Relaxed structures from a DFT study of an adatom of Bi on free-standing monolayer h-BN

They can include metastable forms and reference structures, such as a clean host or a free molecule. Learned potentials proposed many of the starting structures, and made any amorphous part.

A slab (B81BiN81, charge +2, net moment 1 μB), relaxed in r2SCAN+rVV10:
163
Lattice="22.4948 0 0 -11.2474 19.4811 0 0 0 16" pbc="T T F"
B 12.494 0.008 6.541
N 12.494 1.45 6.536
N 14.993 1.45 6.546
B 11.246 2.172 6.54
B 13.743 2.172 6.535
N 11.245 3.615 6.534
N 13.744 3.615 6.531
N 16.243 3.615 6.549
B 9.995 4.336 6.541
B 12.494 4.337 6.53
B 14.993 4.336 6.536
N 9.995 5.779 6.538
N 12.494 5.779 6.531
N 14.993 5.779 6.534
N 17.492 5.779 6.548
B 8.746 6.502 6.543
B 11.245 6.5 6.535
B 13.743 6.5 6.534
B 16.242 6.502 6.54
N -3.752 7.944 6.547
N 6.246 7.943 6.547
N 8.745 7.944 6.544
N 11.245 7.943 6.544
N 13.744 7.943 6.544
N 16.243 7.944 6.544
B -5.003 8.665 6.548
B -2.503 8.666 6.548
B -0.003 8.665 6.548
B 2.496 8.665 6.547
B 4.996 8.666 6.546
B 7.496 8.665 6.546
B 9.994 8.664 6.55
N -2.503 10.108 6.548
N -0.003 10.108 6.541
N 2.497 10.108 6.539
N 4.996 10.108 6.543
B -1.253 10.829 6.545
B 1.247 10.83 6.538
B 3.747 10.829 6.54
N -1.253 12.273 6.55
N 1.247 12.273 6.538
N 3.747 12.273 6.543
B -0.002 12.994 6.545
B 2.496 12.994 6.54
N -0.003 14.438 6.549
N 2.497 14.438 6.544
B 1.247 15.16 6.545
N 1.247 16.602 6.546
B 2.496 17.323 6.547
N 2.496 18.767 6.545
B 7.501 0.009 6.614
B 9.996 0.007 6.562
B 14.992 0.007 6.553
B 17.487 0.009 6.6
N 7.497 1.451 6.603
N 9.995 1.45 6.555
N 17.492 1.451 6.59
B 6.253 2.176 6.625
B 8.748 2.174 6.569
B 16.24 2.174 6.559
B 18.736 2.176 6.613
N -1.254 3.615 6.639
N 3.748 3.615 6.645
N 6.247 3.615 6.598
N 8.746 3.615 6.558
N 18.741 3.615 6.589
B -2.507 4.34 6.597
B -0.005 4.34 6.635
B 2.499 4.34 6.638
B 5 4.34 6.604
B 7.499 4.337 6.567
B 17.49 4.337 6.559
N -2.503 5.779 6.571
N -0.003 5.777 6.593
N 2.497 5.777 6.595
N 4.997 5.779 6.575
N 7.496 5.779 6.553
B -3.753 6.501 6.553
B -1.254 6.501 6.57
B 1.247 6.502 6.58
B 3.748 6.501 6.572
B 6.247 6.501 6.556
N -1.253 7.943 6.553
N 1.247 7.942 6.556
N 3.746 7.943 6.552
B 12.494 8.664 6.552
B 14.994 8.664 6.551
N -5.002 10.108 6.559
N 7.496 10.108 6.554
N 9.995 10.107 6.566
N 12.494 10.107 6.574
N 14.994 10.107 6.57
B -6.251 10.828 6.575
B -3.752 10.829 6.559
B 6.245 10.829 6.551
B 8.745 10.828 6.569
B 11.245 10.826 6.584
B 13.743 10.826 6.586
N -6.252 12.272 6.601
N -3.753 12.273 6.573
N 6.246 12.273 6.563
N 8.746 12.272 6.592
N 11.245 12.271 6.618
N 13.744 12.271 6.621
B -7.5 12.988 6.629
B -5.002 12.992 6.598
B -2.503 12.995 6.566
B 4.996 12.995 6.556
B 7.496 12.992 6.587
B 9.994 12.988 6.622
B 12.494 12.986 6.643
N -5.003 14.438 6.623
N -2.504 14.438 6.578
N 4.997 14.438 6.565
N 7.497 14.438 6.61
B -3.751 15.158 6.606
B -1.253 15.159 6.564
B 3.747 15.159 6.554
B 6.245 15.158 6.592
N -3.753 16.603 6.618
N -1.253 16.602 6.567
N 3.747 16.602 6.557
N 6.247 16.603 6.603
B -2.501 17.324 6.59
B -0.002 17.323 6.553
B 4.995 17.325 6.576
B 7.491 17.324 6.645
N -2.502 18.767 6.588
N -0.003 18.767 6.55
N 4.996 18.767 6.574
N 7.494 18.768 6.645
B 5.01 0.013 6.703
B 19.978 0.013 6.692
N 4.998 1.451 6.681
N 19.99 1.451 6.67
B 1.246 2.183 6.744
B 3.758 2.181 6.696
B 21.23 2.181 6.689
N 1.247 3.612 6.675
N -7.502 14.436 6.671
N 9.995 14.436 6.663
N 12.494 14.435 6.697
B 11.242 15.143 6.71
B 13.746 15.143 6.714
B -6.249 15.155 6.665
B 8.743 15.155 6.653
N -6.253 16.603 6.7
N 8.747 16.603 6.687
B -4.997 17.324 6.659
N -5.001 18.768 6.66
N -0.005 1.452 6.774
N 2.499 1.452 6.777
N -8.751 16.599 6.791
N 11.244 16.599 6.786
B -7.491 17.318 6.762
B 9.985 17.318 6.753
N -7.499 18.768 6.786
N 9.992 18.768 6.777
B 2.534 0.029 6.855
B 22.454 0.029 6.851
B 12.494 17.281 6.859
N -10.001 18.768 7.073
Bi -10.003 18.77 9.47

A slab (B81BiN81, charge +2, net moment 3 μB), relaxed in r2SCAN+rVV10:
163
Lattice="22.4948 0 0 -11.2474 19.4811 0 0 0 16" pbc="T T F"
B 12.497 0.001 6.539
N 12.497 1.443 6.535
B 11.249 2.165 6.537
B 13.746 2.165 6.537
N 11.248 3.608 6.532
N 13.747 3.608 6.532
B 9.999 4.329 6.537
B 12.497 4.33 6.528
B 14.996 4.329 6.538
N 9.998 5.772 6.532
N 12.497 5.772 6.526
N 14.996 5.772 6.533
B 8.749 6.495 6.538
B 11.249 6.493 6.528
B 13.746 6.493 6.528
B 16.246 6.495 6.538
N -3.749 7.936 6.545
N 6.249 7.936 6.546
N 8.748 7.937 6.537
N 11.248 7.936 6.533
N 13.747 7.936 6.533
N 16.246 7.937 6.536
B -5 8.658 6.54
B -2.5 8.659 6.546
B 4.999 8.659 6.547
B 7.499 8.658 6.541
B 9.997 8.657 6.539
B 12.497 8.657 6.538
B 14.997 8.657 6.538
N -4.999 10.101 6.545
N -2.499 10.101 6.541
N 0 10.101 6.541
N 2.5 10.101 6.541
N 4.999 10.101 6.542
N 7.499 10.101 6.547
B -3.748 10.822 6.546
B -1.25 10.822 6.539
B 1.25 10.823 6.538
B 3.75 10.822 6.54
B 6.248 10.822 6.548
N -1.25 12.266 6.54
N 1.25 12.266 6.535
N 3.75 12.266 6.542
B 0.001 12.987 6.537
B 2.499 12.987 6.538
N 0 14.431 6.54
N 2.5 14.431 6.541
B 1.25 15.153 6.539
N 1.25 16.595 6.541
B 0.001 17.316 6.546
B 2.499 17.316 6.546
N 0 18.76 6.544
N 2.5 18.76 6.545
B 7.504 0.002 6.61
B 9.999 0 6.557
B 14.996 0.001 6.558
B 17.49 0.002 6.612
N 7.5 1.444 6.601
N 9.999 1.443 6.551
N 14.996 1.443 6.552
N 17.495 1.444 6.602
B 6.256 2.169 6.626
B 8.751 2.167 6.566
B 16.243 2.167 6.567
B 18.738 2.169 6.627
N 6.25 3.608 6.601
N 8.749 3.608 6.555
N 16.246 3.608 6.556
N 18.744 3.608 6.602
B 5.004 4.333 6.611
B 7.502 4.33 6.567
B 17.493 4.33 6.568
B 19.991 4.333 6.611
N -2.5 5.772 6.582
N 0 5.77 6.61
N 2.5 5.77 6.61
N 5 5.772 6.583
N 7.499 5.772 6.552
N 17.495 5.772 6.552
B -3.75 6.494 6.558
B -1.251 6.494 6.582
B 1.25 6.495 6.594
B 3.751 6.494 6.582
B 6.25 6.494 6.558
N -1.25 7.936 6.558
N 1.25 7.935 6.565
N 3.749 7.936 6.559
B 0.001 8.658 6.553
B 2.499 8.657 6.554
N 9.998 10.1 6.553
N 12.497 10.1 6.556
N 14.997 10.1 6.552
B -6.248 10.821 6.558
B 8.748 10.821 6.559
B 11.248 10.819 6.568
B 13.747 10.819 6.568
N -6.249 12.265 6.582
N -3.75 12.266 6.557
N 6.249 12.266 6.559
N 8.749 12.265 6.584
N 11.248 12.264 6.603
N 13.747 12.264 6.602
B -4.999 12.985 6.581
B -2.5 12.988 6.552
B 4.999 12.988 6.554
B 7.499 12.985 6.583
B 9.997 12.981 6.612
B 12.497 12.979 6.627
B 14.998 12.981 6.611
N -5 14.431 6.608
N -2.501 14.431 6.564
N 5 14.431 6.566
N 7.5 14.431 6.61
B -3.748 15.151 6.593
B -1.25 15.152 6.552
B 3.75 15.152 6.554
B 6.248 15.151 6.595
N -3.75 16.596 6.608
N -1.25 16.595 6.557
N 3.75 16.595 6.558
N 6.25 16.596 6.61
B -2.498 17.318 6.58
B 4.998 17.318 6.582
N -2.499 18.76 6.581
N 4.999 18.76 6.583
B 5.013 0.006 6.703
B 19.981 0.006 6.704
N 5.001 1.444 6.684
N 19.993 1.444 6.685
B 3.762 2.174 6.704
B 21.233 2.174 6.704
N -1.251 3.608 6.657
N 1.25 3.606 6.693
N 3.751 3.608 6.657
B -0.003 4.333 6.653
B 2.502 4.333 6.653
N -7.499 14.429 6.656
N 9.998 14.429 6.657
N 12.497 14.427 6.685
B -6.246 15.148 6.652
B 8.746 15.148 6.653
B 11.246 15.136 6.704
B 13.749 15.136 6.704
N -6.25 16.596 6.692
N 8.75 16.596 6.693
B -4.994 17.317 6.651
B 7.494 17.317 6.653
N -4.997 18.761 6.655
N 7.497 18.761 6.657
N -0.002 1.445 6.787
N 2.502 1.445 6.786
B 1.25 2.176 6.758
N -8.747 16.592 6.786
N 11.248 16.592 6.786
B -7.488 17.31 6.757
B 9.988 17.31 6.758
N -7.495 18.761 6.785
N 9.995 18.761 6.787
B 2.536 0.021 6.857
B 22.458 0.021 6.858
B 12.497 17.274 6.857
N -9.998 18.76 7.074
Bi -9.996 18.761 9.474

A slab (B81BiN81, charge +1, net moment 2 μB), relaxed in r2SCAN+rVV10:
163
Lattice="22.4948 0 0 -11.2474 19.4811 0 0 0 16" pbc="T T F"
B 5.007 0.003 6.637
B 7.502 0.002 6.608
B 9.998 0.002 6.599
B 12.494 0.002 6.608
B 14.989 0.003 6.638
N 5.001 1.444 6.632
N 7.499 1.444 6.604
N 9.998 1.444 6.596
N 12.497 1.444 6.605
N 14.995 1.444 6.633
B 3.759 2.17 6.647
B 6.254 2.168 6.612
B 8.75 2.166 6.596
B 11.246 2.166 6.596
B 13.742 2.168 6.613
B 16.237 2.17 6.648
N 3.751 3.609 6.632
N 6.25 3.608 6.605
N 8.749 3.608 6.593
N 11.247 3.608 6.593
N 13.746 3.608 6.606
N 16.245 3.609 6.632
B 2.507 4.334 6.637
B 5.004 4.332 6.612
B 7.501 4.331 6.596
B 9.998 4.33 6.59
B 12.495 4.331 6.596
B 14.992 4.332 6.613
B 17.49 4.334 6.638
N -2.499 5.77 6.638
N 0.001 5.77 6.638
N 2.501 5.772 6.621
N 5 5.773 6.604
N 7.499 5.772 6.593
N 9.998 5.772 6.589
N 12.497 5.772 6.593
N 14.996 5.773 6.604
N 17.495 5.772 6.621
B -3.751 6.496 6.622
B -1.249 6.496 6.629
B 1.253 6.496 6.621
B 3.753 6.496 6.607
B 6.251 6.494 6.596
B 8.749 6.493 6.59
B 11.247 6.493 6.591
B 13.745 6.494 6.596
B 16.243 6.496 6.608
N -3.749 7.936 6.61
N -1.249 7.935 6.614
N 1.251 7.936 6.609
N 3.75 7.937 6.602
N 6.25 7.936 6.596
N 8.749 7.936 6.593
N 11.248 7.936 6.593
N 13.747 7.936 6.596
N 16.246 7.937 6.602
B -5 8.659 6.603
B -2.5 8.659 6.608
B 0.001 8.659 6.608
B 2.501 8.659 6.603
B 5 8.658 6.598
B 7.499 8.656 6.596
B 9.998 8.655 6.596
B 12.497 8.656 6.597
B 14.996 8.658 6.599
N -4.999 10.101 6.601
N -2.499 10.101 6.602
N 0.001 10.101 6.602
N 2.5 10.101 6.601
N 5 10.101 6.602
N 7.499 10.1 6.605
N 9.998 10.1 6.606
N 12.497 10.1 6.605
N 14.996 10.101 6.602
B -6.248 10.822 6.603
B -3.749 10.823 6.601
B -1.249 10.823 6.6
B 1.25 10.823 6.601
B 3.75 10.822 6.603
B 6.249 10.819 6.608
B 8.748 10.817 6.613
B 11.248 10.817 6.613
B 13.747 10.819 6.608
N -6.249 12.266 6.61
N -3.75 12.266 6.602
N -1.249 12.266 6.599
N 1.251 12.266 6.602
N 3.751 12.266 6.61
N 6.25 12.265 6.622
N 8.749 12.264 6.633
N 11.248 12.264 6.633
N 13.747 12.265 6.622
B -7.497 12.984 6.622
B -4.998 12.987 6.608
B -2.499 12.987 6.6
B 0 12.987 6.6
B 2.499 12.987 6.608
B 4.998 12.984 6.623
B 7.497 12.979 6.638
B 9.998 12.976 6.648
B 12.499 12.979 6.638
N -7.5 14.431 6.638
N -5 14.431 6.614
N -2.5 14.431 6.602
N 0.001 14.431 6.602
N 2.501 14.431 6.615
N 5.001 14.431 6.639
B -6.246 15.151 6.63
B -3.748 15.152 6.608
B -1.249 15.152 6.601
B 1.249 15.152 6.608
B 3.747 15.151 6.631
N -6.25 16.596 6.638
N -3.749 16.596 6.61
N -1.249 16.596 6.601
N 1.251 16.596 6.61
N 3.751 16.596 6.639
B -4.995 17.318 6.622
B -2.498 17.317 6.603
B -0.001 17.317 6.604
B 2.497 17.318 6.623
N -4.998 18.761 6.621
N -2.499 18.76 6.602
N 0 18.76 6.602
N 2.499 18.761 6.622
B 2.517 0.007 6.698
B 17.48 0.007 6.699
N 2.502 1.444 6.686
N 17.494 1.444 6.686
B -1.249 2.178 6.74
B 1.264 2.176 6.698
B 18.732 2.176 6.699
N -1.249 3.606 6.692
N 1.252 3.608 6.665
N 18.744 3.608 6.666
B -2.503 4.335 6.665
B 0.004 4.335 6.664
N 7.499 14.429 6.667
N 9.998 14.428 6.687
N 12.497 14.429 6.666
B -8.744 15.146 6.665
B 6.246 15.146 6.665
B 8.746 15.134 6.699
B 11.25 15.134 6.699
N -8.749 16.596 6.692
N 6.251 16.596 6.693
B -9.986 17.31 6.74
B -7.491 17.317 6.665
B 4.992 17.317 6.665
B 7.487 17.31 6.74
N -7.497 18.761 6.666
N 4.998 18.761 6.667
B 0.04 0.023 6.824
B 19.956 0.023 6.825
N 0.003 1.445 6.761
N 19.994 1.445 6.762
N 8.748 16.592 6.762
N 11.248 16.592 6.762
B 9.998 17.271 6.825
N -9.995 18.761 6.761
N 7.496 18.761 6.762
N 9.998 18.76 7.036
Bi 10 18.76 9.411

A slab (B81BiN81, charge +1, net moment 4 μB), relaxed in r2SCAN+rVV10:
163
Lattice="22.4948 0 0 -11.2474 19.4811 0 0 0 16" pbc="T T F"
N 9.998 18.76 6.135
B 0.001 0 6.159
B 2.5 0 6.186
B 4.999 0 6.198
B 7.499 0 6.2
B 9.998 0 6.201
B 12.497 0 6.203
B 14.997 0 6.203
B 17.496 0 6.191
B 19.995 0 6.161
N 0 1.443 6.173
N 2.5 1.443 6.19
N 4.999 1.443 6.2
N 7.499 1.443 6.201
N 9.998 1.443 6.202
N 12.497 1.443 6.205
N 14.997 1.443 6.205
N 17.496 1.443 6.195
N 19.996 1.443 6.175
B -1.249 2.164 6.18
B 1.25 2.164 6.187
B 3.749 2.165 6.197
B 6.249 2.164 6.201
B 8.748 2.165 6.202
B 11.248 2.165 6.204
B 13.747 2.164 6.205
B 16.247 2.165 6.203
B 18.746 2.164 6.19
N -1.249 3.607 6.192
N 1.25 3.607 6.195
N 3.749 3.608 6.2
N 6.249 3.608 6.202
N 8.748 3.608 6.202
N 11.248 3.608 6.204
N 13.747 3.608 6.206
N 16.247 3.608 6.205
N 18.746 3.607 6.199
B -2.499 4.329 6.197
B 0 4.329 6.196
B 2.5 4.329 6.199
B 4.999 4.329 6.201
B 7.499 4.329 6.202
B 9.998 4.329 6.203
B 12.497 4.329 6.205
B 14.997 4.329 6.206
B 17.496 4.329 6.203
N -2.499 5.772 6.2
N 0 5.772 6.199
N 2.5 5.772 6.2
N 4.999 5.772 6.201
N 7.499 5.772 6.202
N 9.998 5.772 6.203
N 12.497 5.772 6.204
N 14.997 5.772 6.205
N 17.496 5.772 6.203
B -3.749 6.494 6.201
B -1.249 6.494 6.199
B 1.25 6.494 6.199
B 3.75 6.494 6.2
B 6.249 6.494 6.201
B 8.748 6.494 6.202
B 11.248 6.494 6.203
B 13.747 6.494 6.204
B 16.246 6.494 6.204
N -3.749 7.937 6.199
N -1.249 7.937 6.197
N 1.25 7.937 6.197
N 3.749 7.937 6.199
N 6.249 7.937 6.201
N 8.748 7.937 6.202
N 11.248 7.937 6.203
N 13.747 7.937 6.203
N 16.247 7.937 6.202
B -4.999 8.658 6.199
B -2.499 8.658 6.196
B 0 8.658 6.195
B 2.5 8.658 6.197
B 4.999 8.658 6.2
B 7.499 8.658 6.202
B 9.998 8.658 6.203
B 12.497 8.658 6.203
B 14.997 8.658 6.202
N -4.999 10.101 6.197
N -2.499 10.101 6.193
N 0 10.101 6.193
N 2.5 10.101 6.196
N 4.999 10.101 6.199
N 7.499 10.101 6.202
N 9.998 10.101 6.203
N 12.497 10.101 6.203
N 14.997 10.101 6.2
B -6.248 10.823 6.198
B -3.749 10.823 6.194
B -1.249 10.823 6.192
B 1.25 10.823 6.194
B 3.749 10.823 6.197
B 6.249 10.823 6.201
B 8.748 10.823 6.202
B 11.248 10.823 6.202
B 13.747 10.823 6.201
N -6.248 12.266 6.197
N -3.749 12.266 6.193
N -1.249 12.266 6.191
N 1.25 12.266 6.193
N 3.749 12.266 6.197
N 6.249 12.266 6.201
N 8.748 12.266 6.201
N 11.248 12.266 6.201
N 13.747 12.266 6.2
B -7.498 12.987 6.198
B -4.999 12.987 6.194
B -2.499 12.987 6.192
B 0 12.987 6.192
B 2.5 12.987 6.196
B 4.999 12.987 6.199
B 7.499 12.988 6.2
B 9.998 12.987 6.199
B 12.497 12.988 6.199
N -7.498 14.431 6.197
N -4.999 14.43 6.195
N -2.499 14.43 6.192
N 0 14.43 6.193
N 2.5 14.43 6.197
N 4.999 14.431 6.199
N 7.499 14.431 6.196
N 9.998 14.43 6.191
N 12.497 14.431 6.194
B -8.748 15.152 6.193
B -6.248 15.152 6.196
B -3.749 15.152 6.194
B -1.249 15.152 6.194
B 1.25 15.152 6.196
B 3.75 15.152 6.199
B 6.249 15.152 6.196
B 8.748 15.152 6.188
B 11.248 15.152 6.187
N -8.748 16.595 6.189
N -6.248 16.595 6.196
N -3.749 16.595 6.196
N -1.249 16.595 6.196
N 1.25 16.595 6.198
N 3.75 16.595 6.2
N 6.249 16.595 6.193
N 8.748 16.595 6.173
N 11.248 16.595 6.172
B -9.998 17.317 6.177
B -7.498 17.317 6.193
B -4.999 17.316 6.197
B -2.499 17.317 6.197
B 0 17.317 6.198
B 2.5 17.316 6.201
B 4.999 17.317 6.197
B 7.499 17.317 6.18
B 9.998 17.316 6.16
N -9.997 18.76 6.171
N -7.498 18.76 6.193
N -4.999 18.76 6.199
N -2.499 18.76 6.199
N 0 18.76 6.201
N 2.5 18.76 6.203
N 4.999 18.76 6.199
N 7.499 18.76 6.175
Bi 9.994 18.745 9.865

A slab (B81BiN81, net moment 3 μB), relaxed in r2SCAN+rVV10:
163
Lattice="22.4948 0 0 -11.2474 19.4811 0 0 0 16" pbc="T T F"
B 0 0 6.247
B 2.5 0 6.228
B 4.999 -0.001 6.214
B 7.499 0 6.227
B 9.998 0 6.246
N 0 1.443 6.242
N 2.5 1.443 6.215
N 4.999 1.443 6.19
N 7.499 1.443 6.213
N 9.998 1.443 6.241
B 1.25 2.165 6.228
B 3.749 2.164 6.196
B 6.249 2.164 6.195
B 8.748 2.165 6.226
B 11.248 2.164 6.25
N 1.25 3.608 6.227
N 3.749 3.608 6.19
N 6.249 3.608 6.189
N 8.748 3.608 6.225
N 11.248 3.608 6.25
B 0 4.329 6.242
B 2.499 4.329 6.214
B 4.999 4.33 6.195
B 7.499 4.329 6.212
B 9.998 4.329 6.24
N 0 5.772 6.246
N 2.5 5.772 6.226
N 4.999 5.772 6.213
N 7.499 5.772 6.225
N 9.998 5.772 6.245
B 1.25 6.494 6.241
B 3.749 6.494 6.226
B 6.249 6.494 6.226
B 8.748 6.494 6.24
N 3.749 7.936 6.241
N 6.249 7.936 6.24
N 8.748 7.937 6.249
B 2.5 8.658 6.25
B 4.999 8.658 6.245
B 7.499 8.658 6.249
N -6.248 16.595 6.246
B -7.498 17.316 6.242
B -4.999 17.316 6.241
N -9.997 18.76 6.242
N -7.498 18.759 6.227
N -4.999 18.759 6.226
N -2.499 18.76 6.241
B 12.497 0 6.261
B 14.997 0 6.269
B 17.496 0 6.269
B 19.996 0 6.262
N 12.497 1.443 6.259
N 14.997 1.443 6.268
N 17.496 1.443 6.268
N 19.996 1.443 6.26
B -1.249 2.164 6.251
B 13.747 2.164 6.264
B 16.247 2.164 6.268
B 18.746 2.164 6.264
N -1.249 3.608 6.251
N 13.747 3.607 6.264
N 16.247 3.607 6.269
N 18.746 3.607 6.265
B -2.499 4.329 6.259
B 12.497 4.329 6.258
B 14.997 4.329 6.267
B 17.496 4.329 6.268
N -2.499 5.772 6.261
N 12.497 5.772 6.26
N 14.997 5.772 6.268
N 17.496 5.772 6.269
B -3.749 6.494 6.267
B -1.249 6.494 6.256
B 11.248 6.494 6.255
B 13.747 6.494 6.266
B 16.247 6.494 6.27
N -3.749 7.937 6.269
N -1.249 7.937 6.261
N 1.25 7.937 6.25
N 11.248 7.937 6.26
N 13.747 7.937 6.268
N 16.247 7.937 6.271
B -4.999 8.658 6.271
B -2.499 8.658 6.266
B 0 8.658 6.259
B 9.998 8.658 6.258
B 12.497 8.658 6.266
B 14.997 8.658 6.271
N -4.999 10.101 6.271
N -2.499 10.101 6.269
N 0 10.101 6.264
N 2.5 10.101 6.258
N 4.999 10.101 6.256
N 7.499 10.101 6.258
N 9.998 10.101 6.263
N 12.497 10.101 6.268
N 14.997 10.101 6.271
B -6.248 10.823 6.271
B -3.749 10.823 6.27
B -1.249 10.823 6.267
B 1.25 10.823 6.263
B 3.749 10.823 6.26
B 6.249 10.823 6.26
B 8.748 10.823 6.263
B 11.248 10.823 6.267
B 13.747 10.823 6.27
N -6.248 12.266 6.269
N -3.749 12.266 6.269
N -1.249 12.266 6.268
N 1.25 12.266 6.267
N 3.749 12.266 6.266
N 6.249 12.266 6.266
N 8.748 12.266 6.267
N 11.248 12.266 6.268
N 13.747 12.266 6.269
B -7.498 12.987 6.267
B -4.999 12.987 6.267
B -2.499 12.987 6.267
B 0 12.987 6.268
B 2.5 12.987 6.268
B 4.999 12.987 6.268
B 7.499 12.987 6.268
B 9.998 12.987 6.268
B 12.497 12.987 6.267
N -7.498 14.43 6.261
N -4.999 14.43 6.261
N -2.499 14.43 6.264
N 0 14.43 6.267
N 2.5 14.43 6.27
N 4.999 14.43 6.271
N 7.499 14.43 6.27
N 9.998 14.43 6.268
N 12.497 14.43 6.264
B -8.748 15.152 6.259
B -6.248 15.152 6.257
B -3.749 15.152 6.259
B -1.249 15.152 6.264
B 1.25 15.152 6.268
B 3.749 15.152 6.271
B 6.249 15.152 6.271
B 8.748 15.152 6.269
B 11.248 15.152 6.264
N -8.748 16.595 6.251
N -3.749 16.595 6.251
N -1.25 16.595 6.259
N 1.25 16.595 6.267
N 3.749 16.595 6.271
N 6.249 16.595 6.271
N 8.748 16.595 6.267
N 11.248 16.595 6.26
B -9.997 17.316 6.251
B -2.499 17.316 6.25
B 0 17.316 6.261
B 2.5 17.316 6.268
B 4.999 17.316 6.271
B 7.499 17.316 6.269
B 9.998 17.316 6.262
N 0 18.76 6.256
N 2.5 18.759 6.267
N 4.999 18.759 6.271
N 7.499 18.759 6.267
N 9.998 18.76 6.258
Bi 5.01 2.869 9.811

A slab (B81BiN81, charge +1, net moment 2 μB), relaxed in HSE06:
163
Lattice="22.4557 0 0 -11.2278 19.4472 0 0 0 16" pbc="T T F"
B 4.998 0.003 6.636
B 7.489 0.002 6.625
B 9.98 0.001 6.622
B 12.472 0.002 6.622
B 14.963 0.003 6.631
N 4.992 1.442 6.635
N 7.486 1.441 6.628
N 9.98 1.441 6.627
N 12.475 1.441 6.624
N 14.969 1.442 6.628
B 3.752 2.166 6.64
B 6.243 2.164 6.629
B 8.735 2.162 6.629
B 11.226 2.162 6.627
B 13.718 2.164 6.623
B 16.209 2.166 6.632
N 1.249 3.601 6.641
N 3.745 3.602 6.629
N 6.239 3.602 6.629
N 8.733 3.602 6.632
N 11.228 3.602 6.63
N 13.722 3.602 6.622
N 16.216 3.602 6.62
N 18.711 3.601 6.634
B -2.498 4.327 6.631
B 0.004 4.327 6.635
B 2.502 4.327 6.625
B 4.995 4.325 6.625
B 7.488 4.323 6.63
B 9.98 4.322 6.632
B 12.473 4.323 6.625
B 14.965 4.325 6.617
B 17.459 4.326 6.617
N -2.495 5.76 6.61
N 0.001 5.76 6.614
N 2.496 5.762 6.615
N 4.991 5.762 6.622
N 7.486 5.762 6.631
N 9.98 5.762 6.633
N 12.475 5.762 6.626
N 14.969 5.762 6.613
N 17.464 5.762 6.606
B -3.745 6.485 6.602
B -1.247 6.485 6.606
B 1.25 6.485 6.609
B 3.746 6.484 6.615
B 6.24 6.483 6.625
B 8.734 6.482 6.632
B 11.227 6.482 6.63
B 13.721 6.483 6.618
B 16.215 6.484 6.606
N -3.743 7.922 6.596
N -1.247 7.921 6.598
N 1.248 7.922 6.603
N 3.743 7.923 6.613
N 6.238 7.923 6.624
N 8.733 7.922 6.632
N 11.228 7.922 6.63
N 13.722 7.923 6.618
N 16.217 7.923 6.603
B -4.991 8.644 6.598
B -2.496 8.644 6.595
B 0.001 8.644 6.599
B 2.496 8.644 6.607
B 4.992 8.642 6.618
B 7.486 8.641 6.628
B 9.98 8.64 6.632
B 12.475 8.641 6.624
B 14.969 8.642 6.61
N -4.991 10.083 6.599
N -2.495 10.083 6.595
N 0 10.083 6.598
N 2.496 10.083 6.607
N 4.991 10.083 6.619
N 7.486 10.083 6.63
N 9.98 10.082 6.634
N 12.475 10.083 6.626
N 14.97 10.083 6.611
B -6.238 10.803 6.606
B -3.743 10.804 6.597
B -1.247 10.804 6.597
B 1.248 10.804 6.603
B 3.743 10.803 6.614
B 6.238 10.8 6.626
B 8.733 10.798 6.634
B 11.228 10.798 6.632
B 13.723 10.8 6.62
N -6.239 12.245 6.611
N -3.743 12.245 6.601
N -1.247 12.244 6.6
N 1.248 12.245 6.607
N 3.744 12.245 6.618
N 6.239 12.243 6.631
N 8.733 12.243 6.642
N 11.228 12.243 6.64
N 13.722 12.244 6.626
B -7.484 12.961 6.622
B -4.99 12.964 6.608
B -2.495 12.965 6.602
B 0 12.965 6.604
B 2.495 12.964 6.614
B 4.989 12.961 6.627
B 7.484 12.957 6.642
B 12.477 12.957 6.639
N -7.487 14.406 6.633
N -4.991 14.406 6.615
N -2.495 14.406 6.607
N 0.001 14.406 6.609
N 2.497 14.406 6.619
N 4.992 14.406 6.636
B -6.236 15.124 6.627
B -3.742 15.126 6.612
B -1.247 15.126 6.609
B 1.247 15.126 6.615
B 3.741 15.124 6.629
N -6.239 16.567 6.634
N -3.743 16.567 6.617
N -1.247 16.567 6.614
N 1.248 16.567 6.618
N 3.744 16.567 6.634
B -4.987 17.287 6.625
B -2.494 17.287 6.617
B -0.001 17.287 6.617
B 2.492 17.287 6.625
N -4.99 18.728 6.628
N -2.495 18.728 6.621
N 0 18.728 6.621
N 2.495 18.728 6.625
N 4.989 18.728 6.649
B 2.511 0.006 6.68
B 17.45 0.006 6.674
N 0.002 1.442 6.733
N 2.497 1.442 6.666
N 17.464 1.442 6.659
N 19.959 1.442 6.73
B -1.247 2.173 6.705
B 1.261 2.171 6.672
B 18.7 2.171 6.666
N -1.247 3.599 6.655
B 9.98 12.954 6.651
N 7.486 14.404 6.659
N 9.98 14.403 6.677
N 12.475 14.404 6.658
B -8.73 15.12 6.654
B 6.235 15.12 6.655
B 8.73 15.108 6.686
B 11.23 15.109 6.686
N -8.735 16.567 6.676
N 6.24 16.567 6.675
N 8.733 16.564 6.745
N 11.228 16.564 6.746
B -9.969 17.28 6.721
B -7.479 17.287 6.653
B 4.984 17.287 6.651
B 7.474 17.28 6.719
N -9.978 18.728 6.741
N -7.484 18.728 6.654
N 7.483 18.728 6.737
B 0.038 0.022 6.804
B 19.923 0.022 6.802
B 9.98 17.243 6.81
N 9.98 18.728 7.027
Bi 9.979 18.734 9.405
